Relaxed point defects in BaSrTi2O6 (R3m)

Each is one defect in a periodic cell, named by the atoms that it adds and removes. Nearby atoms may have rearranged, and its site needn't be the most stable one. Unless it was free, the lattice is the bulk crystal's, which may come from another functional.

One O vacancy (Ba6O35Sr6Ti12, charge +2), loosely relaxed in r2SCAN:
59
Lattice="5.6037 -6.4706 -4.5927 -2.8019 8.0883 -4.5927 5.6037 6.4706 4.5927" pbc="T T T"
O 4.224 2.445 -6.942
O 1.405 2.459 -6.934
Sr 2.718 4.824 -6.886
Ti 2.743 1.635 -5.755
Ti -0.011 6.463 -5.718
O 5.619 -1.61 -4.66
O 4.202 0.79 -4.691
O 2.797 3.226 -4.668
O 1.384 5.669 -4.668
O 4.235 -4.033 -4.641
Ba 5.574 3.224 -4.617
O 4.318 5.66 -4.617
O 5.682 8.007 -4.623
Ti 5.488 0.045 -3.497
Ti 2.806 4.836 -3.403
Ti 0.024 9.686 -3.396
Ti 5.6 9.684 -3.437
Ti 8.554 4.766 -3.331
O 4.211 -0.806 -2.367
O 6.998 -0.807 -2.353
O 5.59 1.601 -2.373
O 1.421 4.059 -2.353
O 6.991 4.108 -2.436
O 8.319 6.461 -2.444
O 1.392 8.865 -2.361
O 4.22 8.905 -2.358
O 0.025 1.614 -2.334
Sr 2.79 1.618 -2.273
Sr 8.404 1.619 -2.294
O 4.177 4.029 -2.347
Sr 0.058 6.494 -2.288
O 2.81 6.466 -2.342
O 0.137 11.33 -2.255
Sr 5.542 6.489 -2.227
Ti 8.236 -1.537 -1.293
Ti 5.594 3.232 -1.15
Ti 0.053 3.213 -1.063
Ti 2.787 8.09 -1.113
O 2.805 0.002 -0.059
O 7.026 2.413 -0.114
O 5.605 4.852 -0.07
O 1.411 7.301 -0.052
O 7.003 7.287 -0.075
O 2.738 9.823 -0.114
O 4.115 12.152 -0.098
Ba 0.023 0.027 -0.013
Ba 5.589 -0.004 -0.018
O 4.236 2.435 -0.049
O 1.425 2.453 -0.018
Ba 8.387 4.847 -0.018
Ba 2.82 4.859 -0.027
O 4.166 7.319 -0.012
Ba 5.609 9.7 -0.018
Ti 5.617 6.466 1.205
Sr 5.665 3.199 2.188
O 8.394 3.224 2.228
O 7.015 5.689 2.225
O 4.251 5.608 2.322
O 4.219 10.494 2.265

One Ti vacancy (Ba6O36Sr6Ti11, charge -4), loosely relaxed in r2SCAN:
59
Lattice="5.6037 -6.4706 -4.5927 -2.8019 8.0883 -4.5927 5.6037 6.4706 4.5927" pbc="T T T"
Ba 2.794 1.614 -9.111
O 4.318 2.487 -7.055
Sr 2.804 4.637 -6.815
Ti 0.005 6.459 -5.729
O 5.615 -1.633 -4.655
Ba 2.801 -1.531 -4.655
Ba 5.52 3.191 -4.658
O 7.008 5.63 -4.681
Ba 0.085 3.187 -4.649
O 1.387 5.698 -4.636
O 4.217 5.688 -4.637
O 4.332 0.733 -4.529
O 2.804 3.397 -4.526
Ti 8.395 4.818 -3.465
Ti 5.565 -0.009 -3.446
Ti 2.811 4.841 -3.446
Sr 2.806 1.623 -2.511
O 6.999 3.992 -2.382
O 8.396 6.31 -2.448
O 1.409 8.903 -2.375
O 4.188 8.941 -2.365
O 6.893 8.983 -2.442
O 4.216 -0.84 -2.327
O 7.043 -0.845 -2.323
O 5.635 1.593 -2.322
Sr 8.407 1.603 -2.305
O 1.388 4.079 -2.325
O 4.211 4.068 -2.323
O 2.831 6.528 -2.313
Sr 2.796 11.315 -2.278
Sr -0.214 6.565 -2.224
Sr 5.807 6.585 -2.227
Ti 8.399 -1.611 -1.17
Ti 5.601 3.239 -1.154
Ti 2.803 8.058 -1.157
Ti 0.002 3.239 -1.145
O 2.81 0.014 -0.113
O 8.396 0.026 -0.083
O 1.407 2.447 -0.095
O 4.234 2.437 -0.1
O 6.994 2.466 -0.088
O 9.797 2.471 -0.074
O 2.8 9.695 -0.116
O 4.232 12.11 -0.065
Ba 5.608 -0.01 -0.021
O 5.592 4.834 -0.042
Ba 2.8 4.856 -0.029
O 1.434 7.286 -0.039
O 4.18 7.295 -0.028
O 6.888 7.206 0.086
Ti 2.805 1.609 1.127
Ti 8.402 1.632 1.149
Ti 5.638 6.483 1.162
O 2.832 3.239 2.223
O 8.383 3.274 2.23
O 4.203 10.455 2.217
O 4.172 5.647 2.283
O 6.967 5.626 2.291
O 5.581 8.072 2.294

One interstitial Ba atom (Ba7O36Sr6Ti12, charge +2), loosely relaxed in r2SCAN:
61
Lattice="5.6037 -6.4706 -4.5927 -2.8019 8.0883 -4.5927 5.6037 6.4706 4.5927" pbc="T T T"
O 4.19 2.325 -6.964
O 0.26 4.811 -6.903
Ti 2.708 1.637 -5.795
O 2.811 3.287 -4.672
Ba 5.58 3.303 -4.707
O 7.133 5.594 -4.727
O 5.529 -1.63 -4.584
O 4.193 0.831 -4.633
O 1.463 5.736 -4.645
O 4.204 5.749 -4.593
O 1.429 0.841 -4.544
Ba 0.182 3.165 -4.452
O -1.248 5.707 -4.304
Ti 5.504 0.085 -3.554
Ti 2.74 4.93 -3.539
Ti 8.318 4.926 -3.368
O 8.06 -3.221 -2.372
Sr 2.738 1.693 -2.38
O 5.638 1.676 -2.401
Sr 8.325 1.666 -2.381
O 4.197 4.101 -2.443
Sr 5.527 -3.188 -2.347
O 4.122 -0.675 -2.324
O 6.901 -0.745 -2.296
O 0.048 1.606 -2.327
O 6.977 4.047 -2.338
O 1.381 4.082 -2.338
O 8.32 6.44 -2.256
Sr -0.066 6.489 -2.318
O 2.758 6.509 -2.336
Sr 5.508 6.541 -2.341
O 4.274 8.801 -2.288
O 7.023 8.826 -2.321
O 1.441 9.027 -2.331
O 9.761 3.992 -2.248
Ti 5.48 3.293 -1.399
Sr 3.811 10.909 -1.442
Ti 2.869 -1.453 -1.181
Ti 8.179 -1.485 -1.193
Ti -0.129 3.263 -1.181
Ti 2.707 8.11 -1.222
O 4.01 2.423 -0.355
Ba 2.586 4.955 -0.18
O 5.535 5.01 -0.248
O 9.762 2.375 -0.077
O 1.339 7.274 -0.088
O 2.767 0.034 -0.045
O 8.371 -0.003 -0.023
Ba 5.549 0.132 -0.02
O 1.286 2.391 -0.034
Ba 8.298 4.863 0.011
O 4.209 7.322 -0.042
O 6.958 2.463 0.113
O 2.816 9.577 0.122
Ti 8.406 1.646 1.043
Ti 5.474 6.591 1.043
Ti 2.521 1.594 1.059
Ba 4.752 3.617 1.579
O 4.025 5.869 2.206
O 6.927 5.4 2.355
Ba 5.522 6.419 4.501

One interstitial Sr atom (Ba6O36Sr7Ti12, charge +2), loosely relaxed in r2SCAN:
61
Lattice="5.6037 -6.4706 -4.5927 -2.8019 8.0883 -4.5927 5.6037 6.4706 4.5927" pbc="T T T"
O 1.443 2.706 -7.01
O 4.295 2.285 -6.89
Sr 3.662 4.413 -6.204
Ti 2.844 1.536 -5.731
Ti -0.069 6.479 -5.731
O 1.437 5.606 -4.899
O 5.5 -1.491 -4.81
O 4.155 0.796 -4.666
O 7.051 5.694 -4.677
Ba 2.791 7.973 -4.669
Ba 5.601 -6.397 -4.596
O -1.405 5.704 -4.619
O 2.822 3.113 -4.498
Ba 5.764 3.137 -4.5
O 4.328 5.632 -4.409
Ti 5.613 -0.011 -3.471
Ti 8.447 4.857 -3.487
Ti 0.146 9.613 -3.464
Ti 5.487 9.613 -3.487
Ti 2.849 4.811 -3.317
Sr 4.663 -2.812 -3.099
O 6.816 -1.07 -2.35
O 4.031 -0.675 -2.424
Sr 2.814 1.568 -2.357
Sr 8.429 1.637 -2.35
O 1.358 4.043 -2.36
O 8.299 6.489 -2.37
O 1.423 8.815 -2.38
O 4.225 8.776 -2.364
O 5.603 1.576 -2.346
O 4.144 3.988 -2.269
O 6.964 4.032 -2.346
Sr -0.002 6.448 -2.289
O 2.716 6.41 -2.318
Sr 5.579 6.405 -2.316
O 0.21 11.259 -2.308
Ti 0.002 3.188 -1.286
Ti 8.553 -1.581 -1.136
Ti 5.595 3.168 -1.145
Ti 2.842 8.038 -1.132
O 9.592 2.429 -0.3
Ba 8.219 4.9 -0.172
O 2.767 -0.009 -0.06
O 8.371 -0.018 -0.063
O 4.131 2.352 -0.091
O 6.876 2.361 -0.052
O 4.161 7.26 -0.063
O 6.928 7.26 -0.121
O 2.808 9.703 -0.107
Ba 5.632 9.716 -0.093
Ba 2.745 4.795 0.019
O 5.533 4.818 -0.017
O 1.411 7.266 0.011
O 1.186 2.522 0.083
Ti 5.61 6.453 1.105
O 8.104 3.265 2.171
O 6.894 5.719 2.245
O 5.59 8.124 2.196
O 4.163 10.563 2.161
Sr 5.602 3.223 2.27
O 4.11 5.741 2.259

One interstitial Ti atom (Ba6O36Sr6Ti13, charge +4), loosely relaxed in r2SCAN:
61
Lattice="5.6037 -6.4706 -4.5927 -2.8019 8.0883 -4.5927 5.6037 6.4706 4.5927" pbc="T T T"
O 4.206 2.313 -6.955
O 2.835 -0.043 -6.89
O 5.571 4.729 -6.862
O 0.111 4.757 -6.931
Ti 2.781 1.499 -5.941
Ti 2.837 5.777 -5.552
O 2.822 3.93 -5.058
O 5.607 -1.579 -4.665
Ba 0.045 3.263 -4.692
O 1.445 0.894 -4.619
Ba 5.539 3.22 -4.621
O 6.986 5.649 -4.578
O 4.182 0.818 -4.465
O 7.034 0.801 -4.448
O 1.448 5.905 -4.365
O 4.189 5.911 -4.33
Ti 5.554 -0.061 -3.533
Ti 8.37 4.767 -3.526
Ti 5.506 9.711 -3.432
Ti 2.811 4.835 -3.114
Sr 5.561 -3.693 -2.998
O 1.474 -0.841 -2.37
O 1.429 3.925 -2.381
O 7.035 8.783 -2.411
Sr 8.395 1.621 -2.321
O 4.183 3.915 -2.322
O 7.028 4 -2.329
Sr -0.039 6.473 -2.343
Sr 5.615 6.494 -2.308
O 1.389 8.791 -2.263
O 4.223 8.856 -2.319
O 4.405 -1.144 -2.159
Sr 2.773 1.567 -2.24
O 5.63 1.57 -2.201
O 6.862 -1.202 -2.134
O 2.793 6.394 -2.108
Ti -0.083 3.144 -1.36
Ti 2.697 -1.549 -1.172
Ti 5.647 3.193 -1.194
Ti 8.518 -1.526 -1.142
Ti 2.736 8.07 -1.1
O 9.775 2.385 -0.211
O 2.82 0.015 -0.132
O 8.4 0.044 -0.134
O 1.46 2.368 -0.123
O 5.612 4.933 -0.091
O 4.215 12.119 -0.064
O 6.996 2.489 0.044
Ba 8.416 4.823 -0.035
O 4.222 7.322 0.019
O 2.788 9.717 -0.043
Ba 5.582 0.258 0.119
O 4.232 2.48 0.074
Ba 2.773 4.804 0.092
Ti 5.619 6.501 0.965
Ti 2.822 1.658 1.146
O 5.632 8.059 2.229
O 4.23 10.505 2.19
Sr 5.588 3.267 2.277
O 4.182 5.606 2.259
Ba 5.617 6.411 4.463

O in place of one Ba atom (Ba5O37Sr6Ti12, charge -2), loosely relaxed in r2SCAN:
60
Lattice="5.6037 -6.4706 -4.5927 -2.8019 8.0883 -4.5927 5.6037 6.4706 4.5927" pbc="T T T"
O 2.952 -0.038 -6.853
O 4.223 2.505 -6.905
Sr 2.775 4.847 -6.872
Ti 2.796 1.597 -5.78
Ti -0.112 6.485 -5.674
O 5.591 -1.59 -4.668
O 1.467 0.81 -4.651
O 2.795 3.252 -4.67
O 1.39 5.713 -4.66
O 4.161 5.669 -4.696
O 4.22 -4.023 -4.628
Ba 2.805 -1.622 -4.559
O 4.243 0.857 -4.635
Ba 0.033 3.248 -4.614
Ba 5.606 3.235 -4.611
O -1.318 5.616 -4.556
O 6.85 5.613 -4.266
Ti 2.814 4.868 -3.464
Ti 5.673 9.636 -3.462
Ti 5.569 -0.001 -3.441
Ti -0.067 9.653 -3.441
Ti 8.5 4.852 -3.329
O 6.969 -0.837 -2.356
O 4.189 -0.734 -2.362
O 0.105 1.662 -2.367
O 1.41 4.095 -2.359
O 4.205 4.058 -2.375
O 2.836 6.49 -2.365
O 1.37 8.89 -2.372
O 4.193 8.96 -2.381
O 2.839 -3.241 -2.333
Sr 2.781 1.608 -2.284
O 5.658 1.631 -2.349
Sr 8.383 1.64 -2.26
O 7.051 4.06 -2.312
Sr 0.03 6.467 -2.281
O 6.972 8.845 -2.323
Sr 5.583 6.511 -2.24
Ti 8.406 -1.561 -1.197
Ti 0.021 3.134 -1.087
Ti 5.605 3.243 -1.124
Ti 2.829 8.122 -1.129
O 1.847 12.901 -0.748
O 4.269 7.379 -0.159
O 2.801 0.035 -0.074
O 8.293 0.054 -0.071
O 4.221 2.446 -0.076
O 6.998 2.48 -0.05
Ba 2.793 4.87 -0.061
O 5.583 4.885 -0.067
O 1.455 7.307 -0.051
O 2.794 9.773 -0.099
Ba 5.58 0.009 -0.031
O 1.435 2.505 -0.021
Ti 5.58 6.489 1.237
O 4.014 5.949 2.006
Sr 5.661 3.165 2.211
O 6.951 5.607 2.235
O 2.902 3.278 2.276
O 4.19 10.431 2.271

O in place of one Ba atom (Ba5O37Sr6Ti12, charge -4), loosely relaxed in r2SCAN:
60
Lattice="5.6037 -6.4706 -4.5927 -2.8019 8.0883 -4.5927 5.6037 6.4706 4.5927" pbc="T T T"
O 4.32 2.158 -6.781
Sr 2.74 5.045 -6.698
Ti 2.782 1.555 -5.942
Ti 5.655 6.51 -5.676
O 6.964 5.54 -4.751
O 4.207 0.655 -4.65
Ba 5.57 3.205 -4.656
O 4.211 5.645 -4.659
O 2.797 3.212 -4.625
O 1.376 5.683 -4.634
O 5.565 8 -4.576
O 5.655 -1.814 -4.536
O 6.104 -4.522 -3.85
Ti 5.612 -0.041 -3.476
Ti 2.734 4.782 -3.427
Ti 8.391 4.791 -3.449
Sr 2.87 1.458 -2.579
O 5.553 1.585 -2.38
O 6.982 4.026 -2.381
O 1.325 4.189 -2.414
O 4.203 -0.824 -2.331
O 7.014 -0.77 -2.313
Sr 8.42 1.612 -2.319
O 4.171 4.016 -2.332
Sr -0.04 6.401 -2.35
Sr 5.585 6.442 -2.311
O 8.279 6.428 -2.343
O 2.88 6.471 -2.337
O 1.432 8.842 -2.288
O 4.18 8.905 -2.324
O 6.948 8.856 -2.291
Ti 2.754 8.113 -1.26
Ti 2.66 -1.562 -1.111
Ti 5.548 3.186 -1.101
Ti 0.174 2.908 -0.864
O 2.054 2.569 -0.719
O 9.559 2.389 -0.226
O 6.993 2.366 -0.097
O 5.631 4.841 -0.074
Ba 8.411 4.792 -0.054
O 1.374 7.206 -0.064
O 4.185 12.075 -0.097
O 2.785 -0.032 -0.038
Ba 5.56 0.004 -0.011
Ba 2.834 4.906 -0.025
O 4.25 7.259 0
O 7.007 7.253 -0.011
O 2.788 9.643 -0.01
Ba 5.587 9.687 -0.004
O 4.356 2.426 0.074
Ti 2.38 1.668 0.955
Ti 8.485 1.618 1.106
Ti 5.584 6.49 1.176
O 2.637 3.144 2.136
O 8.431 3.182 2.213
O 4.194 5.595 2.219
O 7.026 5.601 2.207
O 4.133 10.578 2.201
Sr 5.527 3.226 2.273
O 5.604 8.073 2.266

O in place of one Ba atom (Ba5O37Sr6Ti12, charge -1, atomic moments summing to 0.9 μB), loosely relaxed in r2SCAN:
60
Lattice="5.6037 -6.4706 -4.5927 -2.8019 8.0883 -4.5927 5.6037 6.4706 4.5927" pbc="T T T"
O 4.237 2.509 -6.895
O 2.989 -0.034 -6.815
Ti 2.754 1.563 -5.881
Ti -0.161 6.459 -5.744
O 7.362 6.26 -5.297
O 5.599 -1.561 -4.65
O 2.822 3.305 -4.653
O 4.248 5.718 -4.653
O 4.243 -4.004 -4.586
O 1.48 0.837 -4.637
O 4.254 0.892 -4.616
Ba 5.606 3.263 -4.625
O 1.446 5.707 -4.61
O -1.29 5.64 -4.509
O 7.018 5.789 -4.099
Ti 5.485 0.003 -3.515
Ti 2.737 4.823 -3.521
Ti -0.085 9.608 -3.489
Ti 8.587 4.73 -3.333
O 6.941 -0.805 -2.366
O 4.169 -0.717 -2.355
O 4.223 8.946 -2.379
Sr 5.511 -3.288 -2.342
O 2.84 -3.188 -2.274
Sr 2.76 1.593 -2.342
Sr 8.357 1.615 -2.314
O 0.108 1.657 -2.334
O 5.662 1.656 -2.33
O -1.342 3.945 -2.288
O 7.095 4.041 -2.312
O 1.449 4.073 -2.35
O 4.26 4.087 -2.347
Sr 0.017 6.469 -2.317
O 2.84 6.525 -2.319
O 1.404 8.916 -2.346
O 6.995 8.864 -2.324
Sr 5.495 6.503 -2.21
Ti 8.225 -1.552 -1.292
Ti 5.557 3.239 -1.199
Ti 2.788 8.063 -1.18
Ti 0.021 3.076 -1.085
O 8.343 0.064 -0.101
O 4.24 2.459 -0.065
Ba 2.788 4.86 -0.075
O 4.256 7.391 -0.111
Ba 5.635 9.69 -0.057
O 2.8 9.843 -0.074
O 2.822 0.048 -0.036
Ba 5.553 0.015 -0.049
O 1.45 2.51 0.011
O 7.042 2.466 -0.019
Ba 8.385 4.849 0.014
O 5.604 4.903 -0.042
O 1.459 7.338 -0.031
Ti 8.412 1.52 1.044
Ti 5.541 6.467 1.207
O 4.037 5.914 2.035
Sr 5.654 3.117 2.129
O 2.902 3.323 2.307
O 6.95 5.605 2.271

O in place of one Ba atom (Ba5O37Sr6Ti12, charge +1, atomic moments summing to 0.9 μB), loosely relaxed in r2SCAN:
60
Lattice="5.6037 -6.4706 -4.5927 -2.8019 8.0883 -4.5927 5.6037 6.4706 4.5927" pbc="T T T"
O 2.803 2.381 -8.044
O 1.691 2.324 -7.212
O 3.914 2.317 -7.214
O 5.523 4.752 -6.95
Ti 5.682 6.517 -5.65
Ti 2.798 1.47 -5.539
O 2.807 3.219 -4.791
O 5.607 -1.612 -4.679
O 4.239 0.832 -4.684
Ba 5.634 3.24 -4.635
O 6.985 5.64 -4.629
O 1.401 5.672 -4.646
O 4.219 5.671 -4.641
Ti 2.751 4.885 -3.479
Ti 8.466 4.968 -3.46
Ti 5.657 -0.047 -3.403
O 4.211 -0.81 -2.37
O 6.996 -0.821 -2.361
O 1.434 4.014 -2.41
O 4.202 4 -2.373
O 7.003 3.995 -2.367
O 2.805 6.428 -2.361
O 1.265 8.809 -2.382
O 4.337 8.802 -2.373
O 5.676 11.212 -2.359
Sr 5.607 -3.098 -2.288
O 5.599 1.596 -2.34
Sr 8.439 1.628 -2.331
Sr 0.043 6.381 -2.307
Sr 5.568 6.43 -2.324
O 8.387 6.4 -2.265
Sr 2.757 1.613 -2.241
Ti 5.61 3.312 -1.277
Ti 2.727 -1.523 -1.118
Ti -0.006 3.123 -1.116
Ti 2.815 8.073 -1.1
O 2.799 9.719 -0.176
O 2.816 0.013 -0.13
O 8.39 0.011 -0.118
O 1.434 2.463 -0.109
O 9.761 2.464 -0.109
O 5.602 4.858 -0.114
O 6.976 7.3 -0.055
O 4.22 12.131 -0.051
Ba 5.604 -0.006 -0.022
O 4.216 2.431 -0.034
O 6.981 2.429 -0.032
Ba 8.422 4.82 -0.022
Ba 2.793 4.859 -0.048
O 1.421 7.29 -0.049
O 4.17 7.281 -0.03
Ba 5.572 9.709 -0.027
Ti 2.92 1.701 1.034
Ti 8.293 1.683 1.017
Ti 5.555 6.424 1.273
O 4.196 5.572 2.203
O 7.012 5.593 2.185
O 5.599 8.064 2.22
O 4.187 10.5 2.182
Sr 5.604 3.286 2.329

O in place of one Sr atom (Ba6O37Sr5Ti12, charge -2), loosely relaxed in r2SCAN:
60
Lattice="5.6037 -6.4706 -4.5927 -2.8019 8.0883 -4.5927 5.6037 6.4706 4.5927" pbc="T T T"
O 1.437 2.495 -6.987
O 4.204 -2.259 -6.902
O 4.247 2.462 -6.946
O 0.026 4.831 -6.902
Ti 2.788 1.613 -5.691
Ti 5.586 6.465 -5.732
Ti 0.107 6.445 -5.637
O 4.23 0.803 -4.712
O 2.817 3.302 -4.714
O 4.234 5.704 -4.66
O 7.016 5.674 -4.682
O 4.2 -3.961 -4.615
Ba 2.821 -1.581 -4.623
O 5.623 -1.565 -4.616
Ba 0.01 3.232 -4.61
Ba 5.591 3.225 -4.594
O 1.446 5.638 -4.644
O -1.344 5.666 -4.619
O 0.054 8.012 -4.517
Ti 5.547 -0.005 -3.412
Ti 2.816 4.761 -3.39
Ti 8.425 4.87 -3.42
O 7.048 -0.768 -2.362
O 4.248 4.136 -2.357
O 7.044 4.079 -2.353
O 2.8 6.492 -2.367
O 8.397 6.53 -2.396
O 4.241 8.901 -2.358
Sr 5.624 -3.247 -2.329
O 4.292 -0.878 -2.308
O 1.376 0.299 -2.274
O 5.7 1.637 -2.341
Sr 8.347 1.627 -2.298
O 1.382 4.13 -2.342
Sr -0.006 6.474 -2.26
Sr 5.603 6.471 -2.327
O 1.432 8.947 -2.321
Sr 2.753 11.277 -2.281
Ti 0 3.195 -1.189
Ti 2.763 8.09 -1.165
Ti 5.572 3.206 -1.128
O 6.941 7.296 -0.247
O 8.435 0.032 -0.094
O 5.6 4.898 -0.114
O 1.43 7.311 -0.067
O 4.203 7.276 -0.081
Ba 5.617 0.025 -0.021
O 1.356 2.441 -0.004
O 4.27 2.479 0.03
O 7.011 2.469 -0.049
Ba 2.781 4.837 -0.04
O 2.834 9.723 -0.047
Ti 2.758 1.608 1.099
Ti 5.539 6.494 1.078
Ti 8.435 1.654 1.173
O 2.807 3.25 2.241
O 7.073 5.302 2.183
O 4.286 5.661 2.216
O 5.261 8.295 2.199
Ba 5.602 6.479 4.554

O in place of one Sr atom (Ba6O37Sr5Ti12, charge -4), loosely relaxed in r2SCAN:
60
Lattice="5.6037 -6.4706 -4.5927 -2.8019 8.0883 -4.5927 5.6037 6.4706 4.5927" pbc="T T T"
O 4.107 2.412 -6.961
O 5.524 4.811 -6.883
Ti 2.876 1.637 -5.755
O 4.224 0.753 -4.781
O 2.742 3.288 -4.759
O 5.538 -1.645 -4.632
Ba 5.574 3.208 -4.619
O 1.31 5.619 -4.611
O 4.06 5.642 -4.637
O 6.892 5.641 -4.559
Ba 8.36 8.05 -4.611
O 5.519 8.064 -4.592
O -0.056 7.988 -4.522
Ti 5.612 0.037 -3.464
Ti 2.838 4.796 -3.468
Ti 8.424 4.834 -3.477
Ti 1.215 0.709 -2.968
O 6.938 -0.86 -2.369
O 2.561 1.506 -2.416
O 5.662 1.534 -2.381
Sr 8.5 1.536 -2.407
O 4.201 4.124 -2.377
O 8.329 6.448 -2.372
O 2.712 6.48 -2.387
O 6.92 8.866 -2.375
O 4.078 8.951 -2.373
Sr 5.637 -3.249 -2.341
O 4.22 -0.978 -2.324
O 6.979 3.97 -2.347
O 9.731 4.045 -2.33
O 1.289 4.156 -2.31
Sr 0.025 6.468 -2.341
O 1.256 8.867 -2.332
O 5.535 11.28 -2.311
Sr 5.617 6.445 -2.216
Ti 8.422 -1.668 -1.196
Ti 2.885 -1.629 -1.196
Ti 5.626 3.234 -1.189
Ti 2.821 8.087 -1.216
Ti 0.112 3.295 -1.146
O 4.06 7.348 -0.153
O 6.968 7.265 -0.235
Ba 5.578 -0.011 -0.07
O 6.983 2.385 -0.08
O 5.598 4.689 -0.137
Ba 8.397 4.816 -0.061
O 1.334 7.219 -0.058
O 2.712 9.71 -0.059
Ba 5.552 9.698 -0.07
O 9.734 2.415 -0.002
Ba 2.905 4.887 -0.016
O 4.123 12.072 -0.017
O 4.203 2.4 0.069
O 1.301 2.476 0.077
Ti 2.833 1.581 1.027
Ti 8.424 1.593 1.082
Sr 5.618 3.319 2.191
O 6.966 5.462 2.343
O 5.405 8.178 2.342
O 4.06 5.584 2.375

O in place of one Sr atom (Ba6O37Sr5Ti12, charge -1, atomic moments summing to 0.9 μB), loosely relaxed in r2SCAN:
60
Lattice="5.6037 -6.4706 -4.5927 -2.8019 8.0883 -4.5927 5.6037 6.4706 4.5927" pbc="T T T"
O 2.834 0.045 -6.983
O 1.443 2.516 -6.985
O 4.252 2.455 -6.943
Ti 2.784 1.608 -5.714
Ti 0.143 6.4 -5.586
O 4.214 0.79 -4.69
O 2.819 3.294 -4.696
O 7.039 5.683 -4.669
O 4.208 -3.959 -4.608
O 5.611 -1.571 -4.627
Ba 5.59 3.232 -4.615
O 1.469 5.626 -4.616
O -1.331 5.67 -4.632
O 4.255 5.701 -4.648
O 0.049 8.027 -4.544
Ti 5.515 -0.016 -3.418
Ti 2.816 4.731 -3.374
Ti 8.386 4.851 -3.437
Ti 5.609 9.726 -3.422
O 1.573 0.381 -2.497
O 7.041 -0.771 -2.35
Sr 5.593 6.473 -2.376
Sr 5.631 -3.254 -2.317
O 2.797 -3.207 -2.313
O 4.283 -0.879 -2.308
O 5.687 1.645 -2.333
Sr 8.345 1.628 -2.299
O -1.389 4.133 -2.316
O 1.392 4.119 -2.335
O 4.265 4.138 -2.328
O 7.038 4.088 -2.348
Sr -0.036 6.47 -2.257
O 2.81 6.497 -2.346
O 1.437 8.94 -2.329
O 4.248 8.91 -2.346
Sr 2.753 11.275 -2.302
Ti 8.377 -1.625 -1.161
Ti -0.028 3.218 -1.161
Ti 5.549 3.16 -1.157
Ti 2.711 8.088 -1.202
O 6.913 7.296 -0.298
O 8.446 0.041 -0.079
O 1.417 7.315 -0.063
O 4.181 7.28 -0.065
Ba 0.005 0.023 -0.03
Ba 5.631 0.019 -0.018
O 1.361 2.441 0.011
O 4.262 2.475 0.018
O 7.006 2.469 -0.04
Ba 2.756 4.828 -0.028
O 5.618 4.907 -0.046
Ba 8.395 4.867 -0.03
O 2.831 9.727 -0.041
Ba 5.607 9.686 -0.005
Ti 5.466 6.493 0.996
Ti 2.738 1.612 1.075
O 2.821 3.254 2.245
O 4.28 5.671 2.217
O 7.068 5.501 2.319
O 5.347 8.195 2.263

O in place of one Sr atom (Ba6O37Sr5Ti12, charge -3, atomic moments summing to 0.8 μB), loosely relaxed in r2SCAN:
60
Lattice="5.6037 -6.4706 -4.5927 -2.8019 8.0883 -4.5927 5.6037 6.4706 4.5927" pbc="T T T"
O 4.087 2.425 -6.948
O 5.538 4.794 -6.902
Ti 2.877 1.614 -5.786
O 4.202 0.74 -4.769
O 4.029 5.594 -4.676
O 5.531 -1.649 -4.634
O 2.709 3.199 -4.645
Ba 5.557 3.196 -4.619
O 1.289 5.627 -4.608
O 5.501 8.035 -4.57
Ba 8.339 8.047 -4.615
O 6.874 5.631 -4.548
Ti 5.612 0.039 -3.455
Ti 8.398 4.823 -3.495
Ti 2.839 4.79 -3.445
Ti 1.322 0.757 -2.933
O 6.935 -0.873 -2.373
O 5.688 1.534 -2.389
Sr 8.505 1.531 -2.399
O 6.99 3.967 -2.353
O 9.736 4.026 -2.356
O 4.218 4.134 -2.373
O 2.733 6.463 -2.395
O 8.316 6.455 -2.351
O 1.229 8.827 -2.367
O 4.067 8.96 -2.375
Sr 5.627 -3.253 -2.338
O 4.202 -0.968 -2.334
O 2.832 1.617 -2.33
O 1.293 4.138 -2.302
Sr 0.021 6.466 -2.344
O 6.905 8.869 -2.346
Sr 5.6 6.445 -2.2
Ti 8.406 -1.664 -1.184
Ti 2.889 -1.647 -1.186
Ti 5.627 3.236 -1.188
Ti 2.801 8.088 -1.22
Ti 0.09 3.314 -1.13
O 4.044 7.361 -0.161
Ba 5.558 -0.006 -0.074
O 6.99 2.371 -0.085
O 5.61 4.687 -0.141
Ba 8.385 4.791 -0.073
O 1.327 7.21 -0.072
O 6.967 7.252 -0.136
O 2.699 9.723 -0.082
Ba 5.539 9.697 -0.069
O 2.714 -0.038 -0.042
O 9.734 2.387 -0.029
Ba 2.902 4.881 -0.006
O 4.101 12.097 -0.042
O 4.212 2.409 0.067
O 1.295 2.47 0.051
Ti 2.836 1.619 1.033
Ti 8.395 1.581 1.079
Sr 5.6 3.341 2.187
O 8.317 3.21 2.267
O 6.973 5.555 2.291
O 5.51 8.149 2.312
O 4.052 5.581 2.389
